Relaxed structures from a DFT study of the Ga vacancy at the threading edge (a-type) dislocation in GaN (P63mc)

They can include metastable forms and reference structures, such as a clean host or a free molecule. Learned potentials proposed many of the starting structures, and made any amorphous part.

The defect in the dipole's cell (Ga339N340, charge +1), relaxed in r2SCAN:
679
Lattice="27.1054 0 -0.0001 1.511 27.6512 -0.0001 0 0 10.3674" pbc="T T T"
Ga 16.183 1.621 -0.001
Ga 12.818 1.771 -0.001
Ga 7.867 4.754 -0.001
Ga 17.972 9.806 0.004
Ga 21.075 9.762 0.003
Ga 24.17 9.838 0.001
Ga 14.912 9.956 0.003
Ga 11.898 10.143 0
Ga 19.519 12.532 0.007
Ga 22.584 12.544 0.005
Ga 16.503 12.706 0.009
Ga 25.593 12.756 0
Ga 13.508 12.912 0.003
Ga 10.532 13.137 -0.001
Ga 21.039 15.227 0.01
Ga 18.069 15.433 0.03
Ga 24.02 15.446 0.002
Ga 15.095 15.683 0.008
Ga 26.977 15.769 -0.001
Ga 12.093 15.878 0.004
Ga 2.893 15.98 -0.001
Ga 9.054 16.025 0.001
Ga 19.673 18.131 0.038
Ga 22.422 18.065 0.043
Ga 16.76 18.437 0.029
Ga 25.311 18.478 0.003
Ga 13.729 18.619 0.01
Ga 1.255 18.688 0.001
Ga 4.37 18.8 -0.001
Ga 7.511 18.821 0
Ga 10.64 18.755 0.004
Ga 15.626 21.294 0.023
Ga 26.456 21.336 0.006
Ga 12.367 21.45 0.005
Ga 2.63 21.488 -0.001
Ga 9.128 21.542 0
Ga 21.01 23.73 0.011
Ga 17.542 23.895 0.017
Ga 24.516 23.908 0.005
Ga 14.159 24.075 0.004
Ga 27.93 24.094 -0.001
Ga 10.816 24.224 0
Ga 19.338 26.508 0.002
Ga 22.71 26.505 0.001
Ga 15.944 26.663 0.004
Ga 26.126 26.657 0
Ga 12.557 26.836 0.001
Ga 18.938 21.111 0.069
Ga 23.138 21.146 0.058
N 2.093 7.359 1.949
N 5.212 7.8 1.947
N 17.977 9.819 1.948
N 21.08 9.773 1.946
N 24.175 9.849 1.944
N 14.912 9.976 1.95
N 27.212 10.056 1.941
N 11.881 10.162 1.945
N 3.035 10.382 1.921
N 8.945 10.43 1.923
N 5.989 10.658 1.897
N 19.529 12.553 1.942
N 22.581 12.562 1.938
N 25.579 12.78 1.939
N 13.521 12.938 1.947
N 1.433 13.076 1.935
N 10.54 13.151 1.938
N 4.437 13.303 1.927
N 7.529 13.326 1.928
N 21.049 15.238 1.924
N 24.008 15.483 1.934
N 26.961 15.794 1.94
N 12.107 15.896 1.946
N 2.878 16 1.937
N 9.067 16.043 1.94
N 5.97 16.078 1.938
N 22.439 18.145 1.94
N 19.769 18.277 1.949
N 25.317 18.5 1.934
N 1.253 18.699 1.94
N 4.369 18.804 1.943
N 7.515 18.825 1.945
N 10.649 18.762 1.948
N 19.519 1.537 1.963
N 16.188 1.596 1.965
N 22.855 1.573 1.963
N 12.818 1.747 1.964
N 26.241 1.712 1.962
N 2.554 1.899 1.965
N 9.422 1.923 1.967
N 5.992 2.08 1.972
N 17.878 4.283 1.959
N 21.164 4.264 1.958
N 24.473 4.33 1.958
N 14.582 4.379 1.96
N 0.728 4.486 1.96
N 11.241 4.541 1.963
N 4.166 4.703 1.969
N 7.817 4.728 1.972
N 19.523 7.009 1.953
N 22.736 7.026 1.952
N 16.32 7.081 1.955
N 25.959 7.139 1.952
N 13.12 7.226 1.956
N 9.893 7.423 1.952
N 6.782 7.813 1.95
N 16.523 12.742 1.95
N 18.102 15.498 1.959
N 15.114 15.714 1.951
N 16.782 18.471 1.957
N 13.74 18.63 1.952
N 23.031 21.043 1.994
N 18.944 21.101 1.973
N 15.631 21.28 1.971
N 26.429 21.308 1.957
N 12.372 21.439 1.959
N 2.621 21.471 1.953
N 5.884 21.545 1.953
N 9.13 21.532 1.955
N 21.027 23.683 1.983
N 24.492 23.842 1.969
N 17.545 23.876 1.976
N 14.162 24.05 1.965
N 27.916 24.054 1.96
N 4.18 24.209 1.959
N 10.82 24.202 1.962
N 7.505 24.259 1.96
N 19.349 26.477 1.971
N 22.708 26.468 1.97
N 15.948 26.635 1.968
N 26.115 26.611 1.965
N 2.426 26.796 1.962
N 12.561 26.808 1.965
N 5.824 26.956 1.965
N 9.181 26.96 1.966
Ga 21.535 19.761 2.535
Ga 17.844 0.687 2.592
Ga 21.19 0.68 2.591
Ga 14.471 0.828 2.592
Ga 24.574 0.81 2.59
Ga 0.881 0.988 2.591
Ga 11.086 1.001 2.593
Ga 4.305 1.162 2.588
Ga 7.681 1.167 2.589
Ga 16.211 3.446 2.591
Ga 19.517 3.386 2.591
Ga 22.831 3.422 2.59
Ga 12.878 3.591 2.591
Ga 26.184 3.555 2.589
Ga 2.482 3.743 2.593
Ga 9.498 3.769 2.595
Ga 5.995 3.962 2.595
Ga 17.904 6.126 2.592
Ga 21.134 6.106 2.591
Ga 14.681 6.224 2.591
Ga 24.377 6.171 2.59
Ga 0.533 6.325 2.588
Ga 11.448 6.385 2.59
Ga 3.822 6.529 2.588
Ga 8.175 6.557 2.591
Ga 19.517 8.845 2.595
Ga 16.398 8.922 2.596
Ga 22.653 8.86 2.594
Ga 25.764 8.972 2.594
Ga 13.326 9.072 2.595
Ga 1.704 9.185 2.593
Ga 10.294 9.257 2.595
Ga 4.613 9.557 2.585
Ga 7.381 9.578 2.586
Ga 17.976 11.648 2.598
Ga 21.058 11.595 2.596
Ga 24.141 11.673 2.594
Ga 14.957 11.823 2.596
Ga 27.156 11.896 2.589
Ga 11.955 12.014 2.592
Ga 3.01 12.203 2.588
Ga 8.979 12.252 2.589
Ga 5.991 12.415 2.588
Ga 19.508 14.358 2.604
Ga 22.589 14.364 2.596
Ga 16.534 14.586 2.598
Ga 25.58 14.608 2.587
Ga 13.548 14.788 2.594
Ga 1.435 14.905 2.588
Ga 10.544 14.984 2.591
Ga 4.446 15.107 2.59
Ga 7.513 15.131 2.591
Ga 21.029 17.008 2.567
Ga 23.988 17.294 2.591
Ga 18.198 17.362 2.587
Ga 15.204 17.562 2.6
Ga 26.91 17.628 2.59
Ga 12.154 17.735 2.592
Ga 2.846 17.822 2.589
Ga 5.951 17.9 2.589
Ga 9.068 17.867 2.591
Ga 17.248 20.288 2.566
Ga 24.872 20.286 2.573
Ga 13.95 20.461 2.587
Ga 28.143 20.517 2.58
Ga 4.281 20.631 2.585
Ga 10.726 20.593 2.588
Ga 7.507 20.654 2.587
Ga 19.214 22.887 2.582
Ga 22.801 22.915 2.594
Ga 15.801 23.114 2.589
Ga 26.267 23.142 2.586
Ga 2.539 23.304 2.586
Ga 12.454 23.275 2.589
Ga 5.858 23.38 2.588
Ga 9.151 23.368 2.589
Ga 21.021 25.573 2.593
Ga 17.608 25.715 2.592
Ga 24.442 25.705 2.588
Ga 14.215 25.89 2.591
Ga 27.866 25.896 2.588
Ga 10.842 26.046 2.59
Ga 4.158 26.052 2.588
Ga 7.505 26.104 2.589
N 17.909 6.131 4.545
N 21.128 6.114 4.544
N 14.707 6.223 4.544
N 24.351 6.178 4.542
N 0.451 6.318 4.538
N 11.534 6.371 4.54
N 3.565 6.489 4.518
N 8.438 6.514 4.521
N 19.515 8.842 4.539
N 16.402 8.912 4.539
N 22.646 8.858 4.537
N 25.747 8.964 4.534
N 13.343 9.053 4.537
N 1.666 9.166 4.528
N 10.336 9.233 4.532
N 4.541 9.543 4.498
N 7.456 9.563 4.5
N 17.969 11.634 4.537
N 21.057 11.589 4.535
N 24.145 11.666 4.532
N 14.946 11.797 4.537
N 27.161 11.881 4.53
N 11.95 11.992 4.536
N 3.005 12.198 4.52
N 8.984 12.246 4.522
N 5.992 12.38 4.509
N 19.504 14.346 4.534
N 22.59 14.359 4.526
N 16.509 14.545 4.536
N 25.59 14.595 4.526
N 13.535 14.765 4.54
N 1.439 14.896 4.528
N 10.534 14.972 4.533
N 4.451 15.092 4.525
N 7.504 15.115 4.527
N 21.037 17.009 4.493
N 18.121 17.271 4.52
N 23.991 17.279 4.519
N 15.187 17.538 4.547
N 26.902 17.618 4.534
N 12.145 17.723 4.541
N 2.842 17.815 4.534
N 5.946 17.894 4.535
N 9.06 17.859 4.537
N 21.701 19.893 4.54
N 17.191 20.27 4.545
N 24.882 20.304 4.536
N 13.942 20.462 4.549
N 28.14 20.524 4.54
N 4.275 20.638 4.542
N 10.721 20.597 4.546
N 7.503 20.66 4.544
N 5.855 23.398 4.549
N 17.843 0.707 4.559
N 21.192 0.701 4.558
N 24.577 0.842 4.553
N 14.471 0.853 4.556
N 0.881 1.02 4.555
N 11.086 1.027 4.557
N 4.309 1.197 4.56
N 7.675 1.2 4.561
N 19.517 3.401 4.552
N 22.828 3.441 4.551
N 16.213 3.461 4.552
N 12.886 3.606 4.553
N 26.176 3.576 4.55
N 2.469 3.759 4.557
N 9.511 3.78 4.56
N 5.994 4.023 4.571
N 19.227 22.949 4.566
N 22.83 22.954 4.568
N 15.802 23.137 4.561
N 26.268 23.168 4.554
N 2.536 23.327 4.55
N 12.452 23.295 4.554
N 9.148 23.385 4.551
N 21.026 25.589 4.571
N 17.609 25.744 4.561
N 24.45 25.744 4.556
N 14.213 25.918 4.557
N 27.868 25.93 4.553
N 4.161 26.083 4.554
N 7.503 26.128 4.554
N 10.837 26.074 4.556
Ga 4.887 7.716 5.081
Ga 7.114 7.737 5.085
Ga 22.42 18.107 5.129
Ga 23.173 21.128 5.122
Ga 16.183 1.621 5.183
Ga 19.516 1.561 5.182
Ga 22.856 1.604 5.181
Ga 26.243 1.746 5.18
Ga 12.817 1.772 5.182
Ga 2.553 1.928 5.18
Ga 9.426 1.946 5.182
Ga 5.994 2.116 5.178
Ga 17.877 4.297 5.181
Ga 21.161 4.28 5.18
Ga 24.466 4.349 5.178
Ga 14.587 4.392 5.179
Ga 0.711 4.502 5.175
Ga 11.261 4.55 5.176
Ga 4.122 4.731 5.181
Ga 7.867 4.755 5.183
Ga 19.52 7.012 5.182
Ga 22.722 7.029 5.18
Ga 16.33 7.08 5.181
Ga 25.915 7.139 5.177
Ga 13.165 7.22 5.178
Ga 1.949 7.348 5.176
Ga 10.043 7.409 5.178
Ga 17.972 9.806 5.187
Ga 21.075 9.763 5.186
Ga 24.17 9.839 5.185
Ga 14.912 9.956 5.184
Ga 27.199 10.041 5.181
Ga 11.898 10.143 5.183
Ga 3.015 10.378 5.175
Ga 8.971 10.426 5.177
Ga 5.992 10.581 5.164
Ga 19.52 12.534 5.192
Ga 22.583 12.546 5.188
Ga 16.502 12.706 5.186
Ga 25.593 12.757 5.181
Ga 13.508 12.913 5.185
Ga 1.446 13.06 5.179
Ga 10.532 13.137 5.182
Ga 4.454 13.273 5.179
Ga 7.518 13.296 5.18
Ga 21.042 15.24 5.19
Ga 18.062 15.437 5.186
Ga 24.02 15.447 5.18
Ga 15.094 15.684 5.19
Ga 26.977 15.769 5.181
Ga 12.093 15.878 5.186
Ga 2.894 15.98 5.182
Ga 9.054 16.025 5.184
Ga 5.971 16.064 5.182
Ga 19.664 18.07 5.235
Ga 16.766 18.444 5.191
Ga 25.317 18.485 5.183
Ga 13.727 18.62 5.187
Ga 1.258 18.69 5.182
Ga 4.372 18.801 5.182
Ga 7.511 18.821 5.183
Ga 10.64 18.755 5.185
Ga 18.868 21.137 5.161
Ga 15.614 21.293 5.17
Ga 26.466 21.336 5.158
Ga 2.634 21.488 5.176
Ga 9.127 21.542 5.182
Ga 12.363 21.45 5.181
Ga 5.886 21.557 5.18
Ga 21.013 23.716 5.196
Ga 17.538 23.904 5.188
Ga 24.516 23.911 5.185
Ga 14.156 24.078 5.185
Ga 27.931 24.097 5.181
Ga 4.189 24.238 5.18
Ga 10.816 24.225 5.183
Ga 7.506 24.28 5.181
Ga 19.34 26.507 5.184
Ga 22.71 26.503 5.183
Ga 15.942 26.665 5.185
Ga 26.126 26.658 5.181
Ga 2.434 26.835 5.181
Ga 12.557 26.837 5.183
Ga 5.832 26.987 5.18
Ga 9.177 26.988 5.181
N 20.437 19.916 5.306
N 19.518 1.535 7.147
N 16.189 1.593 7.148
N 22.854 1.572 7.147
N 12.817 1.748 7.148
N 26.243 1.716 7.145
N 2.555 1.901 7.148
N 17.878 4.281 7.143
N 21.164 4.263 7.142
N 24.473 4.33 7.142
N 14.582 4.377 7.144
N 0.729 4.488 7.144
N 11.24 4.54 7.147
N 19.523 7.007 7.137
N 22.735 7.025 7.136
N 16.32 7.078 7.138
N 25.958 7.138 7.135
N 13.119 7.223 7.139
N 2.094 7.359 7.133
N 9.892 7.422 7.136
N 5.212 7.8 7.131
N 6.781 7.813 7.133
N 17.977 9.814 7.131
N 21.079 9.77 7.129
N 24.175 9.848 7.127
N 14.907 9.965 7.132
N 27.212 10.054 7.124
N 11.88 10.159 7.129
N 3.034 10.382 7.104
N 8.944 10.429 7.106
N 5.988 10.658 7.081
N 19.527 12.546 7.125
N 22.578 12.56 7.121
N 16.508 12.711 7.129
N 25.58 12.774 7.121
N 13.515 12.932 7.131
N 1.432 13.075 7.118
N 10.537 13.15 7.122
N 4.436 13.302 7.11
N 7.528 13.325 7.112
N 21.043 15.25 7.11
N 18.052 15.422 7.124
N 24.011 15.462 7.112
N 15.098 15.701 7.136
N 26.96 15.791 7.123
N 12.098 15.894 7.129
N 2.878 15.999 7.121
N 9.062 16.042 7.124
N 5.968 16.078 7.121
N 19.576 17.998 7.145
N 22.431 18.088 7.063
N 16.728 18.454 7.14
N 25.32 18.506 7.127
N 13.705 18.634 7.132
N 1.259 18.702 7.124
N 4.371 18.805 7.127
N 7.511 18.825 7.129
N 10.635 18.764 7.13
N 18.633 21.159 7.124
N 23.319 21.154 7.082
N 15.525 21.305 7.132
N 26.53 21.343 7.12
N 12.336 21.449 7.137
N 2.65 21.479 7.132
N 5.889 21.548 7.135
N 9.12 21.536 7.137
N 14.149 24.061 7.147
N 27.933 24.071 7.143
N 4.186 24.214 7.142
N 10.814 24.207 7.145
N 7.504 24.262 7.143
N 26.123 26.622 7.147
N 2.431 26.803 7.145
N 12.558 26.812 7.148
N 5.825 26.959 7.148
N 9.179 26.962 7.149
N 9.421 1.924 7.15
N 5.992 2.082 7.156
N 4.166 4.704 7.153
N 7.816 4.728 7.155
N 21.023 23.645 7.173
N 17.529 23.883 7.156
N 24.52 23.876 7.154
N 19.348 26.469 7.155
N 22.707 26.463 7.154
N 15.945 26.637 7.151
Ga 19.798 19.798 7.575
Ga 17.845 0.685 7.775
Ga 21.188 0.679 7.774
Ga 14.47 0.83 7.777
Ga 24.578 0.816 7.774
Ga 0.883 0.993 7.774
Ga 11.084 1.003 7.777
Ga 4.306 1.164 7.772
Ga 7.68 1.169 7.773
Ga 16.212 3.444 7.775
Ga 19.517 3.385 7.775
Ga 22.83 3.422 7.773
Ga 12.877 3.591 7.775
Ga 26.185 3.557 7.773
Ga 2.483 3.745 7.777
Ga 9.497 3.77 7.778
Ga 5.995 3.963 7.779
Ga 17.904 6.124 7.776
Ga 21.134 6.104 7.775
Ga 14.681 6.222 7.775
Ga 24.377 6.171 7.773
Ga 0.533 6.325 7.771
Ga 11.447 6.383 7.773
Ga 3.822 6.53 7.772
Ga 8.174 6.557 7.775
Ga 19.517 8.842 7.779
Ga 16.397 8.918 7.78
Ga 22.652 8.858 7.778
Ga 25.764 8.972 7.777
Ga 13.322 9.066 7.779
Ga 1.705 9.184 7.777
Ga 10.292 9.256 7.779
Ga 4.613 9.557 7.769
Ga 7.38 9.577 7.77
Ga 17.974 11.64 7.783
Ga 21.057 11.59 7.781
Ga 24.14 11.672 7.778
Ga 14.945 11.806 7.781
Ga 27.157 11.893 7.773
Ga 11.95 12.01 7.776
Ga 3.009 12.202 7.772
Ga 8.976 12.251 7.773
Ga 5.99 12.414 7.771
Ga 19.5 14.349 7.783
Ga 22.581 14.358 7.78
Ga 16.497 14.536 7.786
Ga 25.586 14.596 7.774
Ga 13.532 14.78 7.779
Ga 1.436 14.903 7.772
Ga 10.536 14.981 7.775
Ga 4.446 15.106 7.774
Ga 7.51 15.129 7.775
Ga 21.025 16.999 7.807
Ga 18.025 17.211 7.825
Ga 24.013 17.252 7.766
Ga 15.144 17.548 7.782
Ga 26.923 17.622 7.774
Ga 12.13 17.731 7.778
Ga 2.85 17.82 7.773
Ga 5.95 17.898 7.773
Ga 9.06 17.865 7.775
Ga 22.38 19.767 7.828
Ga 16.993 20.281 7.806
Ga 25.069 20.327 7.776
Ga 13.883 20.465 7.777
Ga 28.196 20.523 7.77
Ga 4.294 20.632 7.77
Ga 10.706 20.594 7.774
Ga 7.505 20.654 7.772
Ga 19.16 22.928 7.798
Ga 22.855 22.955 7.781
Ga 15.773 23.127 7.775
Ga 26.294 23.166 7.77
Ga 2.549 23.31 7.77
Ga 12.443 23.281 7.774
Ga 5.86 23.382 7.771
Ga 9.148 23.371 7.772
Ga 21.021 25.566 7.775
Ga 17.6 25.723 7.779
Ga 24.454 25.726 7.774
Ga 14.209 25.897 7.777
Ga 27.874 25.907 7.773
Ga 10.839 26.05 7.774
Ga 4.161 26.057 7.772
Ga 7.505 26.107 7.772
N 20.291 19.866 9.523
N 17.842 0.707 9.742
N 21.192 0.702 9.741
N 24.577 0.841 9.738
N 14.471 0.851 9.74
N 0.881 1.019 9.739
N 11.086 1.026 9.741
N 4.309 1.197 9.744
N 7.675 1.199 9.745
N 19.517 3.401 9.735
N 22.828 3.441 9.734
N 16.213 3.46 9.736
N 12.886 3.605 9.736
N 26.176 3.576 9.734
N 2.469 3.759 9.741
N 9.511 3.78 9.744
N 17.909 6.131 9.729
N 21.128 6.113 9.728
N 14.707 6.223 9.728
N 24.351 6.177 9.726
N 0.451 6.317 9.722
N 11.534 6.37 9.724
N 3.565 6.488 9.702
N 8.438 6.514 9.704
N 19.515 8.842 9.723
N 16.401 8.911 9.723
N 22.646 8.858 9.721
N 25.747 8.964 9.717
N 13.343 9.053 9.722
N 1.666 9.166 9.712
N 10.336 9.232 9.716
N 4.541 9.543 9.681
N 7.456 9.563 9.683
N 17.968 11.633 9.721
N 21.058 11.588 9.719
N 24.146 11.665 9.715
N 14.946 11.797 9.724
N 27.161 11.881 9.714
N 11.95 11.992 9.72
N 3.005 12.198 9.704
N 8.984 12.246 9.706
N 5.992 12.38 9.693
N 19.5 14.343 9.713
N 22.592 14.356 9.708
N 16.513 14.544 9.727
N 25.59 14.594 9.712
N 13.534 14.764 9.724
N 1.439 14.896 9.712
N 10.534 14.972 9.718
N 4.451 15.092 9.709
N 7.504 15.115 9.711
N 21.042 17.002 9.707
N 18.117 17.259 9.745
N 23.98 17.278 9.692
N 15.182 17.536 9.728
N 26.899 17.618 9.715
N 12.144 17.723 9.726
N 2.84 17.815 9.717
N 5.945 17.895 9.719
N 9.059 17.859 9.722
N 21.846 19.837 9.662
N 24.862 20.311 9.737
N 13.947 20.463 9.74
N 28.134 20.525 9.731
N 4.274 20.639 9.728
N 10.723 20.597 9.733
N 7.502 20.66 9.729
N 15.804 23.131 9.743
N 26.269 23.164 9.737
N 2.536 23.326 9.734
N 12.452 23.294 9.738
N 5.855 23.398 9.733
N 9.148 23.385 9.735
N 21.027 25.594 9.748
N 17.61 25.739 9.746
N 24.45 25.743 9.743
N 14.214 25.916 9.742
N 27.868 25.929 9.738
N 4.161 26.083 9.738
N 7.503 26.128 9.738
N 10.837 26.073 9.741
N 5.994 4.022 9.755
N 17.197 20.262 9.754
N 19.23 22.94 9.754
N 22.827 22.943 9.751
Ga 4.887 7.716 10.264
Ga 7.114 7.737 10.269
Ga 5.992 10.581 10.347
Ga 19.516 1.561 10.366
Ga 22.857 1.604 10.365
Ga 26.243 1.745 10.365
Ga 2.553 1.927 10.364
Ga 9.426 1.945 10.366
Ga 5.994 2.116 10.362
Ga 17.877 4.297 10.365
Ga 21.161 4.28 10.364
Ga 24.466 4.349 10.362
Ga 14.587 4.392 10.363
Ga 0.711 4.502 10.359
Ga 11.261 4.55 10.36
Ga 4.122 4.731 10.365
Ga 19.52 7.011 10.366
Ga 22.722 7.029 10.364
Ga 16.33 7.08 10.365
Ga 25.915 7.139 10.361
Ga 13.165 7.22 10.362
Ga 1.949 7.348 10.36
Ga 10.043 7.409 10.362
Ga 27.199 10.041 10.366
Ga 3.015 10.378 10.359
Ga 8.971 10.426 10.361
Ga 1.446 13.06 10.363
Ga 4.454 13.273 10.363
Ga 7.518 13.296 10.364
Ga 5.971 16.064 10.366
Ga 5.886 21.557 10.366
Ga 4.188 24.237 10.365
Ga 7.506 24.28 10.366
Ga 2.434 26.834 10.366
Ga 5.831 26.986 10.364
Ga 9.177 26.987 10.365
